Relaxed structures from a DFT study of TaHI4 adsorbed on Al-terminated Al3Ta(110)

They can include metastable forms and reference structures, such as a clean host or a free molecule. Learned potentials proposed many of the starting structures, and made any amorphous part.

A slab (Al66HI4Ta19), relaxed in rev-vdW-DF2 with the first 48 atoms held:
90
Lattice="10.8783 0 0 -2.7196 12.8247 0 0 0 25" pbc="T T F"
Al 1.36 2.138 6
Al 4.079 2.138 6
Al 6.799 2.138 6
Al 9.518 2.138 6
Al -1.36 6.412 6
Al 1.36 6.412 6
Al 4.079 6.412 6
Al 6.799 6.412 6
Al -1.36 10.687 6
Al 1.36 10.687 6
Al 4.079 10.687 6
Al 6.799 10.687 6
Al 0 0 7.36
Ta 2.72 0 7.36
Al 5.439 0 7.36
Ta 8.159 0 7.36
Ta 0 4.275 7.36
Al 2.72 4.275 7.36
Ta 5.439 4.275 7.36
Al 8.159 4.275 7.36
Al 0 8.55 7.36
Ta 2.72 8.55 7.36
Al 5.439 8.55 7.36
Ta 8.159 8.55 7.36
Al 1.36 2.138 8.72
Al 4.079 2.138 8.72
Al 6.799 2.138 8.72
Al 9.518 2.138 8.72
Al -1.36 6.412 8.72
Al 1.36 6.412 8.72
Al 4.079 6.412 8.72
Al 6.799 6.412 8.72
Al -1.36 10.687 8.72
Al 1.36 10.687 8.72
Al 4.079 10.687 8.72
Al 6.799 10.687 8.72
Ta 0 0 10.079
Al 2.72 0 10.079
Ta 5.439 0 10.079
Al 8.159 0 10.079
Al 0 4.275 10.079
Ta 2.72 4.275 10.079
Al 5.439 4.275 10.079
Ta 8.159 4.275 10.079
Ta 0 8.55 10.079
Al 2.72 8.55 10.079
Ta 5.439 8.55 10.079
Al 8.159 8.55 10.079
Al 1.361 2.131 11.409
Al 4.088 2.14 11.414
Al 6.81 2.143 11.415
Al 9.523 2.135 11.411
Al 1.36 6.409 11.395
Al 4.074 6.41 11.436
Al 6.788 6.412 11.41
Al 1.36 10.689 11.396
Al 4.074 10.69 11.436
Al 6.789 10.69 11.409
Al 9.508 6.415 11.452
Al -1.369 10.684 11.452
Ta 8.095 8.55 12.736
Ta 2.725 0.011 12.755
Ta 8.174 0.004 12.785
Ta 0.003 4.262 12.752
Ta 5.458 4.274 12.787
Al -0.096 8.549 12.93
Ta 2.662 8.551 12.862
Al 5.459 0.019 12.963
Al 2.741 4.259 12.959
Al 8.177 4.286 13.033
Al 5.408 8.55 13.016
Al -2.702 12.81 13.029
Al 1.364 2.141 14.045
Al 9.528 2.142 14.048
Al 6.813 6.437 14.032
Al 6.814 10.662 14.033
Al 4.085 2.135 14.057
Al 6.809 2.133 14.059
Al 1.305 6.237 14.054
Al 1.305 10.86 14.055
Al -1.346 6.435 14.232
Al 4.115 6.355 14.163
Al -1.35 10.666 14.23
Al 4.119 10.75 14.162
H 2.958 8.556 14.689
Ta 1.201 8.544 15.349
I 3.175 6.59 16.74
I 3.17 10.531 16.733
I -0.781 6.693 16.86
I -0.781 10.389 16.857

A slab (Al66HI4Ta19), relaxed in rev-vdW-DF2 with the first 48 atoms held:
90
Lattice="10.8783 0 0 -2.7196 12.8247 0 0 0 25" pbc="T T F"
Al 1.36 2.138 6
Al 4.079 2.138 6
Al 6.799 2.138 6
Al 9.518 2.138 6
Al -1.36 6.412 6
Al 1.36 6.412 6
Al 4.079 6.412 6
Al 6.799 6.412 6
Al -1.36 10.687 6
Al 1.36 10.687 6
Al 4.079 10.687 6
Al 6.799 10.687 6
Al 0 0 7.36
Ta 2.72 0 7.36
Al 5.439 0 7.36
Ta 8.159 0 7.36
Ta 0 4.275 7.36
Al 2.72 4.275 7.36
Ta 5.439 4.275 7.36
Al 8.159 4.275 7.36
Al 0 8.55 7.36
Ta 2.72 8.55 7.36
Al 5.439 8.55 7.36
Ta 8.159 8.55 7.36
Al 1.36 2.138 8.72
Al 4.079 2.138 8.72
Al 6.799 2.138 8.72
Al 9.518 2.138 8.72
Al -1.36 6.412 8.72
Al 1.36 6.412 8.72
Al 4.079 6.412 8.72
Al 6.799 6.412 8.72
Al -1.36 10.687 8.72
Al 1.36 10.687 8.72
Al 4.079 10.687 8.72
Al 6.799 10.687 8.72
Ta 0 0 10.079
Al 2.72 0 10.079
Ta 5.439 0 10.079
Al 8.159 0 10.079
Al 0 4.275 10.079
Ta 2.72 4.275 10.079
Al 5.439 4.275 10.079
Ta 8.159 4.275 10.079
Ta 0 8.55 10.079
Al 2.72 8.55 10.079
Ta 5.439 8.55 10.079
Al 8.159 8.55 10.079
Al 1.365 2.14 11.436
Al 4.079 2.141 11.395
Al 9.529 2.138 11.41
Al 1.351 6.41 11.414
Al 4.077 6.419 11.409
Al 6.794 6.415 11.412
Al 9.507 6.407 11.415
Al -1.355 10.684 11.437
Al 1.36 10.686 11.396
Al 6.809 10.685 11.409
Al 6.809 2.135 11.451
Al 4.088 10.691 11.453
Ta 8.221 0.001 12.737
Ta -0.019 4.276 12.787
Ta 5.436 4.287 12.753
Ta 2.713 8.539 12.755
Ta 8.143 8.547 12.785
Ta 2.776 -0.001 12.861
Al 5.535 0.001 12.93
Al 0.031 -0.001 13.016
Al 2.699 4.29 12.96
Al 8.14 4.265 13.032
Al -0.021 8.531 12.964
Al 5.421 8.564 13.029
Al 9.504 2.113 14.032
Al 4.075 6.409 14.045
Al 6.789 6.408 14.047
Al 6.784 10.713 14.034
Al 4.134 2.312 14.055
Al 1.354 6.415 14.056
Al 9.508 6.417 14.059
Al 1.414 10.516 14.055
Al 6.786 2.117 14.231
Al 1.324 2.195 14.164
Al -1.4 10.626 14.163
Al 4.068 10.709 14.231
H 2.482 0.001 14.689
Ta 4.238 0.003 15.351
I 2.266 1.963 16.74
I -0.453 10.853 16.735
I 6.222 1.851 16.86
I 3.497 10.981 16.858

A slab (Al66HI4Ta19), relaxed in rev-vdW-DF2 with the first 48 atoms held:
90
Lattice="10.8783 0 0 -2.7196 12.8247 0 0 0 25" pbc="T T F"
Al 1.36 2.138 6
Al 4.079 2.138 6
Al 6.799 2.138 6
Al 9.518 2.138 6
Al -1.36 6.412 6
Al 1.36 6.412 6
Al 4.079 6.412 6
Al 6.799 6.412 6
Al -1.36 10.687 6
Al 1.36 10.687 6
Al 4.079 10.687 6
Al 6.799 10.687 6
Al 0 0 7.36
Ta 2.72 0 7.36
Al 5.439 0 7.36
Ta 8.159 0 7.36
Ta 0 4.275 7.36
Al 2.72 4.275 7.36
Ta 5.439 4.275 7.36
Al 8.159 4.275 7.36
Al 0 8.55 7.36
Ta 2.72 8.55 7.36
Al 5.439 8.55 7.36
Ta 8.159 8.55 7.36
Al 1.36 2.138 8.72
Al 4.079 2.138 8.72
Al 6.799 2.138 8.72
Al 9.518 2.138 8.72
Al -1.36 6.412 8.72
Al 1.36 6.412 8.72
Al 4.079 6.412 8.72
Al 6.799 6.412 8.72
Al -1.36 10.687 8.72
Al 1.36 10.687 8.72
Al 4.079 10.687 8.72
Al 6.799 10.687 8.72
Ta 0 0 10.079
Al 2.72 0 10.079
Ta 5.439 0 10.079
Al 8.159 0 10.079
Al 0 4.275 10.079
Ta 2.72 4.275 10.079
Al 5.439 4.275 10.079
Ta 8.159 4.275 10.079
Ta 0 8.55 10.079
Al 2.72 8.55 10.079
Ta 5.439 8.55 10.079
Al 8.159 8.55 10.079
Al 1.36 2.139 11.395
Al 4.074 2.14 11.437
Al 6.789 2.14 11.409
Al -1.358 6.407 11.409
Al 1.368 6.415 11.414
Al 4.091 6.418 11.415
Al 6.804 6.41 11.411
Al -1.359 10.684 11.395
Al 1.354 10.685 11.436
Al 4.068 10.687 11.41
Al 9.509 2.134 11.453
Al 6.789 10.691 11.452
Ta 8.094 -0.001 12.737
Ta 0.006 4.286 12.755
Ta 5.456 4.278 12.785
Ta 2.739 8.549 12.787
Ta 8.161 8.537 12.753
Ta 2.662 0.001 12.862
Al 10.781 -0.001 12.931
Al 5.407 0.001 13.016
Al 2.74 4.294 12.964
Al 8.177 4.261 13.028
Al 0.021 8.535 12.96
Al 5.457 8.56 13.032
Al 6.814 2.111 14.033
Al -1.355 6.416 14.045
Al 6.808 6.416 14.047
Al 4.093 10.712 14.032
Al 1.306 2.308 14.054
Al 1.365 6.41 14.057
Al 4.089 6.408 14.059
Al -1.414 10.513 14.054
Al 9.528 2.117 14.23
Al 4.12 2.202 14.163
Al 1.395 10.629 14.164
Al 6.812 10.708 14.231
H 2.959 0.008 14.688
Ta -1.517 12.82 15.351
I 3.171 1.983 16.734
I 0.461 10.871 16.742
I 10.096 1.839 16.858
I 7.381 10.97 16.86

A slab (Al66HI4Ta19), relaxed in rev-vdW-DF2 with the first 48 atoms held:
90
Lattice="10.8783 0 0 -2.7196 12.8247 0 0 0 25" pbc="T T F"
Al 1.36 2.138 6
Al 4.079 2.138 6
Al 6.799 2.138 6
Al 9.518 2.138 6
Al -1.36 6.412 6
Al 1.36 6.412 6
Al 4.079 6.412 6
Al 6.799 6.412 6
Al -1.36 10.687 6
Al 1.36 10.687 6
Al 4.079 10.687 6
Al 6.799 10.687 6
Al 0 0 7.36
Ta 2.72 0 7.36
Al 5.439 0 7.36
Ta 8.159 0 7.36
Ta 0 4.275 7.36
Al 2.72 4.275 7.36
Ta 5.439 4.275 7.36
Al 8.159 4.275 7.36
Al 0 8.55 7.36
Ta 2.72 8.55 7.36
Al 5.439 8.55 7.36
Ta 8.159 8.55 7.36
Al 1.36 2.138 8.72
Al 4.079 2.138 8.72
Al 6.799 2.138 8.72
Al 9.518 2.138 8.72
Al -1.36 6.412 8.72
Al 1.36 6.412 8.72
Al 4.079 6.412 8.72
Al 6.799 6.412 8.72
Al -1.36 10.687 8.72
Al 1.36 10.687 8.72
Al 4.079 10.687 8.72
Al 6.799 10.687 8.72
Ta 0 0 10.079
Al 2.72 0 10.079
Ta 5.439 0 10.079
Al 8.159 0 10.079
Al 0 4.275 10.079
Ta 2.72 4.275 10.079
Al 5.439 4.275 10.079
Ta 8.159 4.275 10.079
Ta 0 8.55 10.079
Al 2.72 8.55 10.079
Ta 5.439 8.55 10.079
Al 8.159 8.55 10.079
Al 1.355 2.137 11.415
Al 4.077 2.14 11.417
Al 6.803 2.137 11.415
Al 9.517 2.135 11.416
Al 1.359 6.414 11.438
Al 4.076 6.419 11.41
Al 6.793 6.414 11.4
Al 9.513 6.411 11.399
Al -1.351 10.687 11.416
Al 1.362 10.678 11.433
Al 4.07 10.684 11.446
Al 6.801 10.691 11.406
Ta -0.017 4.286 12.777
Ta 5.435 4.295 12.784
Ta 2.709 8.527 12.83
Ta 8.156 8.545 12.751
Ta 0.007 12.805 12.771
Ta 5.446 12.806 12.794
Al 5.447 8.557 12.899
Al 5.448 0.032 12.969
Al 2.708 4.292 13.026
Al 8.151 4.266 13.001
Al -0.017 8.554 12.957
Al -2.71 12.82 13.021
Al 9.49 6.415 14.031
Al 6.824 10.685 14.047
Al 1.367 2.135 14.058
Al 4.072 2.14 14.067
Al 6.792 2.146 14.07
Al 9.52 2.138 14.051
Al 4.079 6.417 14.098
Al 6.803 6.433 14.068
Al -1.378 10.674 14.115
Al 1.314 6.372 14.191
Al 4.089 10.718 14.166
Al 1.387 10.801 14.155
Ta 2.666 8.813 15.651
H 4.104 9.933 15.701
I 5.152 7.298 16.532
I -0.08 9.819 16.492
I 1.451 6.401 16.894
I 3.109 9.95 18.225

A slab (Al66HI4Ta19), relaxed in rev-vdW-DF2 with the first 48 atoms held:
90
Lattice="10.8783 0 0 -2.7196 12.8247 0 0 0 25" pbc="T T F"
Al 1.36 2.138 6
Al 4.079 2.138 6
Al 6.799 2.138 6
Al 9.518 2.138 6
Al -1.36 6.412 6
Al 1.36 6.412 6
Al 4.079 6.412 6
Al 6.799 6.412 6
Al -1.36 10.687 6
Al 1.36 10.687 6
Al 4.079 10.687 6
Al 6.799 10.687 6
Al 0 0 7.36
Ta 2.72 0 7.36
Al 5.439 0 7.36
Ta 8.159 0 7.36
Ta 0 4.275 7.36
Al 2.72 4.275 7.36
Ta 5.439 4.275 7.36
Al 8.159 4.275 7.36
Al 0 8.55 7.36
Ta 2.72 8.55 7.36
Al 5.439 8.55 7.36
Ta 8.159 8.55 7.36
Al 1.36 2.138 8.72
Al 4.079 2.138 8.72
Al 6.799 2.138 8.72
Al 9.518 2.138 8.72
Al -1.36 6.412 8.72
Al 1.36 6.412 8.72
Al 4.079 6.412 8.72
Al 6.799 6.412 8.72
Al -1.36 10.687 8.72
Al 1.36 10.687 8.72
Al 4.079 10.687 8.72
Al 6.799 10.687 8.72
Ta 0 0 10.079
Al 2.72 0 10.079
Ta 5.439 0 10.079
Al 8.159 0 10.079
Al 0 4.275 10.079
Ta 2.72 4.275 10.079
Al 5.439 4.275 10.079
Ta 8.159 4.275 10.079
Ta 0 8.55 10.079
Al 2.72 8.55 10.079
Ta 5.439 8.55 10.079
Al 8.159 8.55 10.079
Al 1.351 2.133 11.416
Al 4.075 2.135 11.418
Al 6.794 2.137 11.416
Al 9.509 2.128 11.414
Al -1.35 6.405 11.392
Al 4.073 6.433 11.423
Al 6.797 6.407 11.402
Al -1.348 10.672 11.426
Al 1.363 10.694 11.39
Al 4.085 10.703 11.435
Al 6.804 10.685 11.414
Al 1.369 6.424 11.534
Ta -0.035 4.274 12.797
Ta 5.406 4.296 12.789
Ta 8.169 8.525 12.772
Ta 2.743 8.633 12.769
Ta -0.001 12.794 12.795
Ta 5.451 12.82 12.782
Al 0.008 8.496 12.938
Al 5.451 8.554 12.947
Al 5.457 0.001 12.981
Al 2.704 4.243 12.955
Al 8.117 4.245 12.976
Al 8.158 12.805 13.019
Al 6.736 6.405 14.048
Al 9.433 6.363 14.021
Al 1.347 2.118 14.071
Al 4.059 2.128 14.075
Al 6.769 2.139 14.069
Al 9.5 2.126 14.051
Al 3.936 6.432 14.117
Al -1.384 10.644 14.149
Al 6.812 10.671 14.054
Al 1.349 10.772 14.079
Al 4.126 10.694 14.177
Al 1.248 5.849 14.658
H 0.706 7.51 14.951
Ta 2.236 8.407 15.392
I -0.233 9.588 16.586
I 4.667 7.38 16.654
I 3.386 10.854 16.806
I 1.181 5.818 17.311
